Relaxed structures from a DFT study of these cases:
- N on O's site with added H near the interface of amorphous Al2O3 on amorphous InGaZn4O7
- N on O's site near the interface of amorphous Al2O3 on amorphous InGaZn4O7

They can include metastable forms and reference structures, such as a clean host or a free molecule. Learned potentials proposed many of the starting structures, and made any amorphous part.

A periodic cell (Al52Ga11HIn11NO154Zn44, charge +4, net moment 2 μB), relaxed in r2SCAN:
274
Lattice="11 0 0 0 11 0 0 0 25.5228" pbc="T T T"
O 2.193 0.298 0.021
Al 3.629 1.331 -0.002
Zn 3.601 4.361 0.021
Zn 0.556 1.313 0.113
O 5.587 3.954 0.123
Zn 2.403 6.833 0.154
Al 10.656 4.595 0.313
O 8.544 7.647 0.296
Zn 10.559 7.893 0.415
Zn 5.088 8.631 0.368
Ga 6.668 0.486 0.491
In 7.372 5.728 0.471
O 7.01 9.709 0.608
O 3.206 8.768 0.745
Zn 8.642 2.356 1.333
O 3.012 5.582 1.418
O 6.024 7.153 1.434
O 3.994 1.892 1.656
O 10.438 1.601 1.792
O 7.762 4.073 1.983
O 6.895 1.422 2.094
O 10.783 4.529 2.139
O 0.811 7.598 2.124
In 5.7 3.191 2.2
In 7.726 8.451 2.153
Zn 4.458 6.494 2.378
Zn 1.369 5.737 2.522
Zn 2.354 8.845 2.534
Zn 10.728 10.921 2.693
O 9.547 9.423 2.936
Ga 3.089 0.938 2.965
O 1.702 10.668 2.973
Zn 0.38 2.765 3.121
O 4.863 4.795 3.296
O 8.55 6.854 3.306
In 9.023 4.744 3.537
Zn 10.535 7.775 3.571
O 3.803 7.91 3.582
O 6.988 9.642 3.707
Zn 6.373 0.606 3.777
O 2.19 2.392 3.782
O 4.439 10.959 3.75
O 2.006 5.452 4.409
Zn 5.2 9.059 4.378
O 5.389 2.406 4.539
Ga 8.735 10.094 4.582
O 10.258 3.356 4.691
In 3.455 3.808 4.663
O 10.381 0.188 4.766
Zn 5.734 5.721 4.758
O 1.011 8.469 4.852
Zn 2.644 7.292 5.04
Zn 1.207 10.434 4.981
O 7.565 4.932 5.086
O 10.096 6.34 5.207
Ga 8.174 6.935 5.219
O 7.775 0.564 5.325
O 6.347 7.391 5.396
Zn 4.405 0.748 5.591
In 0.449 4.833 5.725
Zn 9.517 1.647 5.85
O 8.937 8.658 5.808
O 2.567 0.272 6.136
O 4.73 4.63 6.113
In 6.564 3.322 6.168
O 5.054 9.858 6.222
O 1.857 3.553 6.637
In 10.879 8.029 6.569
O 3.396 7.717 6.77
Zn 6.638 10.903 6.788
Zn 1.572 1.626 6.962
Zn 5.439 8.062 7.052
H 7.955 9.033 7.124
O 5.58 1.549 7.203
O 8.345 2.625 7.217
Zn 3.073 9.653 7.29
O 0.798 6.213 7.405
O 10.782 1.35 7.541
O 8.249 6.44 7.477
O 1.043 9.281 7.724
O 7.299 9.339 7.815
Zn 4.664 5.134 7.953
N 9.145 7.048 8.088
Zn 2.464 6.939 8.238
O 6.359 4.181 8.355
Zn 9.859 2.738 8.506
Ga 1.944 3.85 8.483
Zn 4.248 1.225 8.592
O 5.439 6.866 8.598
Zn 0.191 10.742 8.596
Zn 6.966 2.375 8.737
O 2.553 2.15 8.912
Zn 10.678 5.932 8.972
O 3.958 10.334 8.977
O 3.087 5.109 9.124
O 0.211 4.039 9.261
Zn 6.903 5.671 9.358
In 8.157 8.752 9.651
O 9.578 10.263 9.659
O 5.741 1.473 10.016
O 2.647 7.634 10.02
O 8.608 2.25 10.059
O 1.167 0.035 10.307
Zn 4.826 7.415 10.293
O 7.583 6.999 10.507
O 10.628 7.054 10.468
Zn 5.422 10.572 10.593
Ga 8.64 0.504 10.733
In 2.779 9.684 10.66
In 2.168 1.744 11.02
O 7.306 10.24 11.066
Ga 1.269 7.269 11.218
O 6.575 4.005 11.323
Zn 3.445 5.092 11.258
Ga 8.322 3.515 11.437
Zn 0.359 4.412 11.381
O 4.707 8.953 11.399
Ga 5.378 2.561 11.45
O 3.681 3.212 11.524
Zn 10.789 10.048 11.456
O 3.636 0.374 11.739
O 9.506 4.858 11.676
Zn 9.059 6.901 11.806
O 4.896 6.194 11.895
O 1.243 8.894 12.047
O 0.659 2.672 12.1
O 1.708 5.686 12.08
O 9.698 0.473 12.195
O 9.413 8.714 12.537
Zn 6.413 5.418 12.799
O 8.39 2.559 13.008
Zn 7.794 9.642 13.031
O 5.659 1.603 13.105
Zn 4.746 7.842 13.061
Ga 10.19 1.991 13.197
Al 4.141 0.516 13.421
O 8.038 6.247 13.573
Zn 10.986 8.598 13.692
Zn 9.657 5.26 13.819
O 2.973 7.507 13.848
Zn 4.285 3.278 14.121
Al 1.973 6.041 14.059
O 0.161 6.665 14.131
O 6.401 8.354 14.058
O 3.191 1.657 14.227
Ga 7.015 2.403 14.229
Zn 1.574 2.669 14.187
O 2.69 4.396 14.224
O 6.151 4.101 14.299
O 4.228 9.958 14.319
O 0.271 1.173 14.356
O 10.481 3.669 14.361
O 7.197 10.696 14.552
O 1.222 9.59 14.828
Al 2.843 8.888 14.941
Al 7.594 7.325 14.971
Al 5.799 9.777 15.252
Al 0.355 10.965 15.559
O 7.773 1.885 15.804
O 9.131 7.79 15.78
O 1.699 5.973 15.919
O 9.683 10.395 15.911
Al 8.108 0.175 15.989
O 4.284 5.689 15.976
Al 0.074 6.742 16
O 4.599 3.232 16.145
Al 10.729 3.753 16.11
Al 2.89 4.453 16.147
Al 5.857 4.792 16.067
O 1.459 3.224 16.241
O 6.765 6.392 16.17
O 5.338 0.153 16.532
O 10.042 5.389 16.503
O 3.184 8.382 16.578
O 6.477 8.918 16.658
O 7.361 4.156 16.969
Al 9.724 8.962 16.975
O 0.859 0.519 17.061
Al 4.83 1.775 17.121
O 0.322 8.188 17.055
O 9.818 2.854 17.244
Al 3.533 6.492 17.424
Al 1.592 1.97 17.536
Al 8.549 5.324 17.544
Al 7.929 2.527 17.564
O 7.735 0.039 17.733
Al 6.428 7.456 17.77
Al 1.912 8.637 17.828
O 3.266 1.513 17.916
O 3.028 4.734 17.906
Al 6.092 10.252 17.977
O 6.148 2.332 18.217
O 5.052 6.508 18.401
O 7.797 6.598 18.516
O 2.425 7.186 18.618
O 9.457 9.431 18.66
O 2.212 10.031 18.824
O 1.074 2.928 18.916
O 5.93 8.801 19.021
O 8.765 1.907 19.126
Al 10.187 3.057 19.117
O 9.174 4.569 19.088
Al 3.322 0.335 19.246
O 5.085 0.125 19.313
Al 8.938 0.144 19.259
Al 2.489 4.176 19.464
Al 5.725 3.097 19.733
O 3.915 3.099 20.075
O 6.455 4.69 20.055
O 1.121 5.277 20.058
Al 8.178 5.619 20.14
Al 5.189 5.927 20.07
O 0.712 8.399 20.123
Al 9.984 8.509 20.061
O 10.668 0.238 20.259
Al 1.998 6.95 20.317
Al 1.18 10.13 20.41
O 9.299 7.005 20.454
Al 5.005 8.655 20.536
O 3.561 5.581 20.618
O 7.742 10.78 20.561
O 2.44 0.422 20.788
Al 6.096 0.339 20.86
O 10.522 3.011 20.959
O 3.277 8.348 20.951
O 5.864 2.057 21.153
O 5.841 7.178 21.16
Al 0.569 4.343 21.416
Al 10.738 1.404 21.677
O 9.518 9.175 21.662
O 5.283 9.974 21.653
Al 4.191 2.612 21.822
O 8.386 5.525 22.006
O 2.184 3.745 22.052
O 1.808 6.627 22.122
Al 9.014 7.28 22.186
Al 8.382 10.449 22.242
O 0.952 10.046 22.358
O 9.235 1.082 22.533
Al 3.275 5.346 22.482
Al 2.342 0.301 22.58
Al 2.938 8.089 22.714
O 3.941 1.142 22.796
O 4.677 4.069 22.769
O 6.826 0.304 22.995
O 1.053 1.595 22.971
O 10.805 4.792 22.97
Al 5.942 7.248 23.034
O 7.632 7.9 23.037
O 4.179 6.856 23.141
Al 8.975 4.541 23.295
O 10.403 7.479 23.299
O 7.556 3.355 23.353
Al 10.603 9.3 23.37
Al 5.067 10.554 23.38
Al 7.894 1.639 23.524
O 3.256 9.839 23.494
Al 0.786 6.354 23.63
Al 1.637 3.266 23.773
Al 6.029 4.183 23.88
O 8.947 9.907 23.929
O 2.301 5.112 24.095
O 6.469 5.857 24.089
O 5.765 8.859 24.104
O 1.893 7.879 24.187
Al 7.707 8.833 24.589
O 3.023 2.736 24.753
Al 2.115 9.553 25.004
O 5.065 0.393 25.091
O 0.401 3.173 25.123
O 9.049 4.731 25.086
O 0.287 9.552 25.099
O 8.021 1.473 25.257
O 0.365 6.141 25.428

A periodic cell (Al52Ga11HIn11NO154Zn44, charge +4, net moment 2 μB), relaxed in r2SCAN:
274
Lattice="11 0 0 0 11 0 0 0 25.5228" pbc="T T T"
O 2.2 0.299 0.023
Al 3.639 1.331 0.015
Zn 3.616 4.352 0.047
Zn 0.567 1.316 0.126
O 5.602 3.957 0.139
Zn 2.414 6.824 0.142
Al 10.661 4.597 0.319
O 8.547 7.647 0.296
Zn 10.56 7.894 0.418
Zn 5.087 8.637 0.359
Ga 6.676 0.489 0.496
In 7.37 5.726 0.482
O 7.015 9.71 0.598
O 3.206 8.769 0.748
Zn 8.643 2.353 1.337
O 3.004 5.584 1.423
O 6.017 7.164 1.422
O 3.997 1.893 1.672
O 10.44 1.6 1.794
O 7.771 4.074 1.99
O 6.919 1.401 2.102
O 10.778 4.537 2.145
O 0.794 7.61 2.127
In 7.717 8.462 2.15
In 5.727 3.186 2.247
Zn 4.451 6.517 2.369
Zn 1.358 5.752 2.521
Zn 2.341 8.852 2.535
Zn 10.701 10.921 2.703
O 9.532 9.418 2.948
Ga 3.083 0.946 2.982
O 1.69 10.678 2.974
Zn 0.361 2.773 3.124
O 4.861 4.834 3.29
O 8.498 6.858 3.308
In 9.005 4.758 3.557
Zn 10.516 7.772 3.573
O 3.791 7.921 3.584
O 6.971 9.645 3.711
Zn 6.372 0.62 3.813
O 2.177 2.402 3.791
O 4.427 10.99 3.794
O 5.499 2.458 4.438
O 1.991 5.464 4.411
Zn 5.205 9.032 4.403
In 3.447 3.834 4.611
Ga 8.708 10.067 4.614
O 10.235 3.346 4.693
O 10.349 0.179 4.771
Zn 5.716 5.737 4.777
O 1.01 8.463 4.856
Zn 1.182 10.431 4.971
O 7.548 4.953 5.11
Zn 2.653 7.301 5.055
O 10.073 6.326 5.172
Ga 8.136 6.955 5.222
O 7.746 0.494 5.424
O 6.313 7.398 5.459
Zn 4.395 0.678 5.639
In 0.423 4.833 5.712
O 8.923 8.629 5.812
Zn 9.488 1.619 5.871
O 2.52 0.261 6.139
O 4.701 4.602 6.088
In 6.542 3.308 6.155
O 5.018 9.813 6.217
In 10.828 8.04 6.544
O 1.819 3.584 6.656
O 3.406 7.673 6.806
Zn 1.562 1.658 6.933
Zn 6.646 10.771 6.87
O 5.511 1.526 7.126
O 8.325 2.625 7.223
Zn 5.482 8.088 7.173
Zn 3.044 9.626 7.265
O 0.687 6.221 7.415
O 10.778 1.357 7.537
O 8.159 6.421 7.515
O 1.019 9.233 7.728
Zn 4.609 5.132 7.904
Zn 2.337 6.969 8.209
N 8.992 7.035 8.191
O 6.261 4.098 8.369
O 6.663 9.524 8.372
Zn 9.845 2.727 8.51
Ga 1.904 3.883 8.495
Zn 4.218 1.272 8.568
Zn 0.223 10.745 8.572
Zn 6.954 2.315 8.697
O 5.45 6.766 8.672
O 2.53 2.193 8.919
O 3.843 10.384 8.935
Zn 10.592 5.932 8.989
O 3.042 5.158 9.125
O 0.173 4.056 9.284
In 8.19 8.775 9.492
O 9.595 10.275 9.62
Zn 6.612 5.455 9.653
O 5.752 1.388 9.963
O 2.571 7.713 9.978
Zn 5.627 10.29 10.025
O 8.601 2.232 10.06
Zn 4.552 7.426 10.181
O 1.139 0.06 10.297
O 10.598 7.083 10.479
O 7.54 7.025 10.629
Ga 8.63 0.477 10.726
In 2.801 9.774 10.699
In 2.134 1.78 11.004
O 7.354 10.186 11.1
Ga 1.253 7.306 11.216
H 6.8 7.333 11.182
O 6.574 3.994 11.283
Zn 3.472 5.078 11.271
O 4.747 8.97 11.284
Ga 5.375 2.453 11.402
Ga 8.335 3.494 11.43
Zn 0.35 4.439 11.386
O 3.718 3.207 11.505
Zn 10.798 10.069 11.456
O 9.485 4.875 11.66
O 3.518 0.426 11.806
O 4.985 6.21 11.82
Zn 9.163 6.939 11.901
O 1.731 5.712 12.049
O 0.666 2.712 12.125
O 1.256 8.918 12.058
O 9.706 0.497 12.182
O 9.451 8.745 12.592
Zn 6.39 5.357 12.871
O 8.392 2.571 13.013
Zn 4.763 7.911 12.989
Zn 7.806 9.693 13.012
O 5.657 1.599 13.098
Ga 10.201 1.997 13.204
Al 4.132 0.516 13.429
O 8.035 6.25 13.571
Zn 0.026 8.625 13.716
O 3.011 7.5 13.819
Zn 9.63 5.235 13.856
Al 1.988 6.04 14.037
O 6.424 8.368 14.027
Zn 4.305 3.259 14.142
O 0.166 6.662 14.101
Ga 7.022 2.356 14.231
Zn 1.615 2.637 14.192
O 2.71 4.39 14.2
O 0.299 1.157 14.336
O 3.24 1.637 14.338
O 6.17 4.072 14.32
O 4.254 9.94 14.301
O 10.472 3.655 14.37
O 7.215 10.722 14.556
O 1.267 9.592 14.849
Al 2.88 8.868 14.939
Al 7.599 7.345 14.973
Al 5.822 9.786 15.243
Al 0.381 10.966 15.562
O 7.799 1.886 15.812
O 9.15 7.782 15.776
O 1.701 5.971 15.886
O 9.707 10.389 15.906
Al 8.135 0.175 15.998
O 4.29 5.69 15.969
Al 0.077 6.745 15.977
Al 10.747 3.75 16.113
Al 2.896 4.465 16.138
Al 5.866 4.788 16.089
O 1.476 3.226 16.232
O 4.625 3.245 16.168
O 6.764 6.394 16.153
O 5.351 0.145 16.53
O 10.055 5.387 16.49
O 3.209 8.361 16.576
O 6.513 8.914 16.639
O 7.378 4.162 16.979
O 0.341 8.18 17.045
Al 9.742 8.956 16.975
O 0.86 0.537 17.064
Al 4.844 1.771 17.121
O 9.832 2.862 17.25
Al 3.557 6.493 17.428
Al 1.613 1.977 17.536
Al 7.944 2.531 17.57
Al 8.578 5.318 17.551
O 7.753 0.032 17.735
Al 6.446 7.45 17.761
Al 1.928 8.629 17.824
O 3.283 1.509 17.916
O 3.028 4.742 17.898
Al 6.109 10.25 17.976
O 6.166 2.326 18.216
O 5.078 6.488 18.393
O 7.82 6.599 18.503
O 2.446 7.185 18.62
O 9.476 9.429 18.658
O 2.223 10.029 18.812
O 1.092 2.935 18.912
O 5.929 8.792 19.002
O 8.78 1.907 19.126
Al 10.206 3.055 19.123
O 9.196 4.571 19.095
Al 3.337 0.328 19.244
O 5.101 0.12 19.312
Al 8.955 0.143 19.263
Al 2.503 4.183 19.463
Al 5.74 3.096 19.731
O 3.93 3.105 20.07
O 6.473 4.69 20.052
O 1.133 5.277 20.061
Al 8.192 5.618 20.143
Al 5.205 5.924 20.071
O 0.724 8.397 20.118
Al 9.997 8.508 20.062
O 10.68 0.238 20.256
Al 2.011 6.949 20.32
Al 1.191 10.128 20.406
O 9.305 7.008 20.453
Al 5.015 8.655 20.532
O 3.575 5.582 20.616
O 7.753 10.776 20.557
O 2.452 0.417 20.782
Al 6.11 0.341 20.868
O 3.287 8.348 20.949
O 10.543 3.007 20.958
O 5.877 2.059 21.15
O 5.853 7.179 21.155
Al 0.584 4.342 21.42
O 5.292 9.972 21.649
Al 10.752 1.401 21.681
O 9.529 9.176 21.66
Al 4.204 2.616 21.82
O 8.397 5.526 22.006
O 2.199 3.746 22.056
O 1.819 6.625 22.123
Al 9.023 7.28 22.186
Al 8.392 10.448 22.241
O 0.96 10.05 22.353
O 9.245 1.082 22.53
Al 3.288 5.346 22.487
Al 2.354 0.302 22.578
Al 2.948 8.091 22.714
O 3.954 1.142 22.785
O 4.691 4.071 22.77
O 6.833 0.308 22.984
O 1.068 1.597 22.971
O 10.813 4.792 22.971
Al 5.952 7.248 23.034
O 7.64 7.902 23.034
O 4.19 6.858 23.138
Al 8.981 4.544 23.301
O 10.413 7.479 23.295
O 7.563 3.357 23.353
Al 10.613 9.302 23.37
Al 5.075 10.556 23.379
Al 7.902 1.64 23.523
O 3.263 9.841 23.493
Al 0.793 6.353 23.63
Al 1.654 3.267 23.781
Al 6.037 4.182 23.892
O 8.954 9.907 23.926
O 2.315 5.112 24.1
O 6.479 5.858 24.09
O 5.771 8.862 24.097
O 1.902 7.881 24.184
Al 7.715 8.832 24.589
O 3.042 2.735 24.757
Al 2.12 9.554 25.006
O 5.073 0.396 25.091
O 0.416 3.177 25.13
O 9.054 4.732 25.09
O 0.293 9.551 25.096
O 8.027 1.473 25.253
O 0.371 6.142 25.427

A periodic cell (Al52Ga11HIn11NO154Zn44, charge +4, net moment 2 μB), relaxed in r2SCAN:
274
Lattice="11 0 0 0 11 0 0 0 25.5228" pbc="T T T"
O 2.191 0.294 0.034
Al 3.628 1.327 0.018
Zn 0.551 1.31 0.1
O 5.592 3.95 0.148
Zn 3.611 4.341 0.059
Zn 2.44 6.801 0.102
Al 10.654 4.599 0.321
O 8.537 7.645 0.296
Zn 10.555 7.894 0.419
Zn 5.083 8.633 0.357
Ga 6.669 0.489 0.494
In 7.364 5.726 0.488
O 7.005 9.71 0.595
O 3.202 8.761 0.74
Zn 8.634 2.353 1.337
O 2.999 5.588 1.423
O 6.003 7.16 1.433
O 3.986 1.885 1.678
O 10.434 1.596 1.783
O 7.763 4.069 1.996
O 6.907 1.398 2.103
O 10.778 4.529 2.149
In 7.705 8.46 2.141
O 0.783 7.613 2.159
In 5.717 3.183 2.253
Zn 4.44 6.511 2.384
Zn 1.355 5.755 2.517
Zn 2.34 8.845 2.513
Zn 10.691 10.915 2.68
O 9.516 9.422 2.928
Ga 3.071 0.936 2.979
O 1.68 10.661 2.976
Zn 0.359 2.759 3.112
O 4.833 4.819 3.301
O 8.496 6.85 3.291
In 9.009 4.747 3.556
Zn 10.485 7.778 3.572
O 3.763 7.92 3.593
O 6.954 9.648 3.695
Zn 6.358 0.613 3.81
O 2.165 2.378 3.811
O 4.401 10.984 3.82
O 5.489 2.445 4.446
O 1.988 5.46 4.416
Zn 5.199 9.018 4.393
In 3.432 3.817 4.637
Ga 8.693 10.066 4.596
O 10.227 3.318 4.688
O 10.34 0.171 4.758
Zn 5.677 5.712 4.799
O 0.953 8.473 4.943
Zn 1.168 10.431 4.953
O 7.527 4.946 5.094
Zn 2.61 7.311 5.059
O 10.06 6.261 5.151
Ga 8.091 6.931 5.189
O 7.744 0.498 5.415
O 6.276 7.39 5.429
Zn 4.401 0.697 5.646
In 0.435 4.787 5.71
O 8.895 8.596 5.743
Zn 9.484 1.626 5.839
O 4.694 4.575 6.12
O 2.504 0.151 6.197
In 6.546 3.294 6.159
O 5.098 9.823 6.209
In 10.739 7.9 6.523
O 1.843 3.534 6.637
O 3.333 7.757 6.799
Zn 6.694 10.81 6.915
Zn 1.61 1.61 6.969
O 5.49 1.538 7.13
O 8.319 2.601 7.221
Zn 5.582 8.098 7.182
Zn 3.328 9.649 7.261
O 0.749 6.173 7.406
O 10.78 1.38 7.502
O 8.157 6.446 7.467
Zn 4.645 5.062 7.966
O 0.605 9.081 8.041
N 9.063 7.041 8.073
Zn 2.474 6.864 8.228
O 6.347 4.146 8.362
O 6.685 9.548 8.394
Zn 9.825 2.74 8.504
Ga 1.892 3.854 8.482
Zn 4.234 1.308 8.611
O 5.393 6.783 8.608
Zn 6.976 2.355 8.748
Zn 0.092 10.897 8.659
O 2.5 2.156 8.908
H 0.434 8.589 8.864
Zn 10.605 5.903 8.985
O 3.858 10.414 8.965
O 3.051 5.096 9.125
O 0.167 4.032 9.267
Zn 6.858 5.624 9.423
In 8.128 8.755 9.622
O 9.523 10.293 9.676
O 5.751 1.418 9.969
O 2.622 7.686 9.975
O 8.613 2.249 10.079
Zn 5.627 10.311 10.071
O 1.144 0.018 10.293
Zn 4.758 7.384 10.277
O 10.662 7.154 10.384
O 7.611 6.973 10.498
In 2.826 9.729 10.724
Ga 8.604 0.505 10.802
In 2.133 1.742 11.018
Ga 1.29 7.285 11.21
O 7.31 10.246 11.172
O 6.564 3.976 11.317
Zn 3.46 5.05 11.317
O 4.755 8.978 11.312
Ga 5.389 2.477 11.427
Ga 8.328 3.536 11.437
Zn 0.362 4.418 11.4
O 3.701 3.176 11.479
Zn 10.781 10.044 11.481
O 9.515 4.895 11.646
O 3.513 0.4 11.819
Zn 9.071 6.934 11.796
O 4.894 6.196 11.896
O 0.675 2.696 12.126
O 1.712 5.698 12.064
O 1.257 8.898 12.057
O 9.74 0.503 12.207
O 9.435 8.716 12.561
Zn 6.411 5.41 12.798
O 8.403 2.578 13.005
Zn 4.767 7.896 13.014
Zn 7.765 9.627 13.03
O 5.662 1.604 13.112
Ga 10.205 2.012 13.221
Al 4.141 0.519 13.438
O 8.039 6.249 13.57
Zn 0.003 8.601 13.709
Zn 9.66 5.279 13.827
O 2.996 7.512 13.835
Zn 4.317 3.274 14.14
Al 1.996 6.049 14.065
O 0.181 6.664 14.136
O 6.406 8.35 14.062
Ga 7.028 2.403 14.226
Zn 1.621 2.648 14.204
O 2.713 4.399 14.212
O 3.246 1.652 14.329
O 6.168 4.104 14.307
O 4.245 9.947 14.315
O 0.294 1.191 14.375
O 10.478 3.685 14.363
O 7.209 10.691 14.569
O 1.243 9.596 14.837
Al 2.862 8.885 14.941
Al 7.602 7.325 14.973
Al 5.809 9.779 15.26
Al 0.373 10.97 15.567
O 7.789 1.889 15.803
O 9.139 7.793 15.78
O 1.721 5.978 15.919
O 9.702 10.401 15.917
Al 8.124 0.178 15.992
O 4.298 5.699 15.98
Al 0.093 6.742 16.005
Al 10.74 3.757 16.11
Al 5.871 4.797 16.077
O 1.473 3.235 16.241
O 4.618 3.253 16.168
Al 2.913 4.457 16.152
O 6.785 6.392 16.18
O 5.341 0.152 16.538
O 10.057 5.395 16.511
O 3.195 8.38 16.58
O 6.477 8.915 16.667
O 7.375 4.158 16.977
Al 9.734 8.963 16.975
O 0.871 0.525 17.072
Al 4.838 1.777 17.121
O 0.334 8.189 17.056
O 9.832 2.856 17.245
Al 3.543 6.5 17.428
Al 1.603 1.979 17.537
Al 8.559 5.331 17.547
Al 7.94 2.53 17.566
O 7.744 0.038 17.734
Al 6.438 7.459 17.78
Al 1.923 8.641 17.829
O 3.276 1.521 17.922
O 3.037 4.742 17.912
Al 6.098 10.253 17.981
O 6.158 2.329 18.22
O 5.059 6.513 18.408
O 7.806 6.6 18.526
O 2.432 7.19 18.622
O 9.465 9.43 18.662
O 2.219 10.033 18.828
O 1.084 2.934 18.919
O 5.941 8.805 19.031
O 8.776 1.908 19.125
Al 10.197 3.06 19.119
O 9.183 4.57 19.091
Al 3.326 0.34 19.249
O 5.089 0.127 19.316
Al 8.944 0.144 19.26
Al 2.494 4.18 19.467
Al 5.731 3.098 19.733
O 3.92 3.102 20.083
O 6.459 4.691 20.058
O 1.126 5.278 20.063
Al 8.185 5.617 20.143
Al 5.192 5.927 20.075
O 0.716 8.401 20.13
Al 9.989 8.507 20.064
O 10.672 0.239 20.264
Al 2.001 6.951 20.321
Al 1.183 10.132 20.411
O 9.311 7 20.461
Al 5.008 8.656 20.541
O 3.565 5.582 20.626
O 7.747 10.784 20.562
O 2.441 0.425 20.791
Al 6.099 0.341 20.86
O 10.531 3.013 20.962
O 3.279 8.348 20.956
O 5.873 2.059 21.155
O 5.838 7.178 21.169
Al 0.571 4.349 21.423
Al 10.742 1.406 21.682
O 9.516 9.175 21.663
O 5.283 9.978 21.655
Al 4.205 2.612 21.827
O 8.381 5.527 22.011
O 2.181 3.753 22.067
O 1.807 6.625 22.128
Al 9.013 7.281 22.188
Al 8.384 10.454 22.242
O 0.951 10.05 22.362
O 9.238 1.087 22.536
Al 3.276 5.346 22.491
Al 2.345 0.304 22.583
Al 2.936 8.092 22.715
O 3.945 1.144 22.798
O 4.678 4.068 22.782
O 6.827 0.307 22.998
O 1.056 1.596 22.983
O 10.799 4.8 22.976
Al 5.94 7.246 23.04
O 7.63 7.896 23.04
O 4.175 6.859 23.153
Al 8.969 4.547 23.305
O 10.398 7.483 23.305
O 7.552 3.359 23.362
Al 10.601 9.303 23.372
Al 5.068 10.559 23.381
Al 7.894 1.642 23.526
O 3.254 9.842 23.497
Al 0.776 6.357 23.632
Al 1.644 3.268 23.785
Al 6.026 4.181 23.899
O 8.946 9.909 23.928
O 2.308 5.117 24.111
O 6.463 5.858 24.103
O 5.762 8.861 24.098
O 1.885 7.886 24.184
Al 7.706 8.833 24.586
O 3.026 2.732 24.769
Al 2.11 9.553 25.006
O 5.063 0.394 25.097
O 0.403 3.178 25.129
O 9.046 4.735 25.096
O 0.283 9.555 25.105
O 8.022 1.474 25.258
O 0.366 6.146 25.438
